Relaxed point defects in BiMg2O4 (Pmna)

Each is one defect in a periodic cell, named by the atoms that it adds and removes. Nearby atoms may have rearranged, and its site needn't be the most stable one. Unless it was free, the lattice is the bulk crystal's, which may come from another functional.

One Bi vacancy (Bi15Mg32O64), relaxed in r2SCAN:
111
Lattice="12.3942 0 0 6.1971 -6.5701 8.7541 -12.3942 0 -17.5082" pbc="T T T"
O 0.001 -0.179 -15.452
O -6.196 -0.096 -15.464
O -9.301 -0.1 -15.236
O -3.091 -0.1 -15.236
O -1.584 -1.525 -13.25
O 1.587 -1.526 -13.25
O -4.612 -1.451 -13.244
O -7.78 -1.45 -13.245
Bi -9.295 -0.001 -13.149
Bi -3.098 -0.001 -13.149
Mg 0.001 -1.651 -11.99
Mg -6.196 -1.619 -11.98
O -6.197 -3.394 -11.268
O 0.001 -3.462 -11.069
O -3.046 -3.433 -10.869
O 3.048 -3.433 -10.869
Mg -7.656 -4.659 -10.843
Mg -4.737 -4.658 -10.843
Mg -3.116 -1.652 -9.897
Mg 3.118 -1.653 -9.897
O -4.605 -5.155 -8.87
O 4.607 -5.155 -8.869
O -1.498 -5.079 -8.861
O 1.5 -5.079 -8.862
Bi -6.196 -6.406 -8.76
Bi 0.001 -3.286 -8.771
Bi -6.197 -0.166 -8.784
O -1.498 -1.493 -8.681
O 1.5 -1.493 -8.682
O -4.605 -1.415 -8.673
O 4.607 -1.416 -8.673
Mg -3.116 -4.919 -7.646
Mg 3.118 -4.919 -7.646
O -3.045 -3.139 -6.674
O 3.047 -3.139 -6.674
Mg -4.737 -1.912 -6.699
Mg 4.74 -1.913 -6.699
O 0.001 -0.087 -6.666
O 6.198 -0.141 -6.712
Mg -1.55 -1.652 -6.568
Mg 1.552 -1.651 -6.568
O 0.001 -3.109 -6.474
O -3.02 -0.057 -6.458
O 3.021 -0.056 -6.458
O 6.198 -3.178 -6.274
Mg 6.198 -4.953 -5.564
Mg 0.001 -4.921 -5.554
O 4.594 -1.493 -4.516
O 7.801 -1.492 -4.515
Bi 3.14 -3.278 -4.409
Bi 9.254 -3.278 -4.41
O -1.594 -1.542 -4.436
O 1.595 -1.541 -4.437
Bi -3.097 -0.001 -4.394
Bi 3.099 -0.001 -4.394
O 4.613 -5.12 -4.299
O 7.782 -5.121 -4.299
O -1.585 -5.045 -4.293
O 1.586 -5.046 -4.293
Mg 6.198 -1.677 -3.315
Mg 0.001 -1.533 -3.206
O 3.093 -6.471 -2.307
O 9.303 -6.471 -2.307
O 6.198 -3.466 -2.326
Mg 1.583 -4.927 -2.173
Mg 4.659 -4.919 -2.205
Mg 7.737 -4.919 -2.205
Mg 10.813 -4.927 -2.174
O 6.198 -6.475 -2.079
O 0.001 -6.393 -2.091
O 3.099 -3.47 -2.107
O 9.298 -3.47 -2.107
O 0.001 -3.383 -2.106
Mg 3.087 -1.652 -1.181
Mg 9.309 -1.652 -1.181
O 4.675 -5.074 -0.1
O 7.721 -5.073 -0.1
O 1.412 -4.906 -0.056
O 10.984 -4.907 -0.056
Bi 6.198 -6.566 0.009
Bi 0.001 -3.286 -0.017
Bi 6.198 -3.286 -0.017
O 1.412 -1.665 0.021
O 10.984 -1.665 0.021
Bi 6.198 -0.006 -0.044
O 4.675 -1.498 0.065
O 7.721 -1.498 0.065
Mg 3.087 -4.92 1.147
Mg 9.309 -4.92 1.146
O 12.395 -3.189 2.071
O 3.099 -3.102 2.072
O 9.298 -3.101 2.072
Mg 1.583 -1.645 2.138
Mg 10.813 -1.644 2.138
Mg 4.659 -1.652 2.17
Mg 7.737 -1.653 2.17
O 6.198 -3.106 2.292
Mg 12.395 -5.039 3.171
Mg 6.198 -4.897 3.28
O 10.801 -5.031 4.402
O 13.991 -5.03 4.401
Bi 3.142 -3.294 4.374
Bi 9.256 -3.294 4.374
O 4.595 -5.08 4.48
O 7.802 -5.078 4.48
O 9.375 -6.515 6.424
O 15.416 -6.515 6.424
Mg 10.844 -4.92 6.534
Mg 13.946 -4.92 6.533
O 12.395 -6.484 6.631
O 6.198 -6.432 6.677
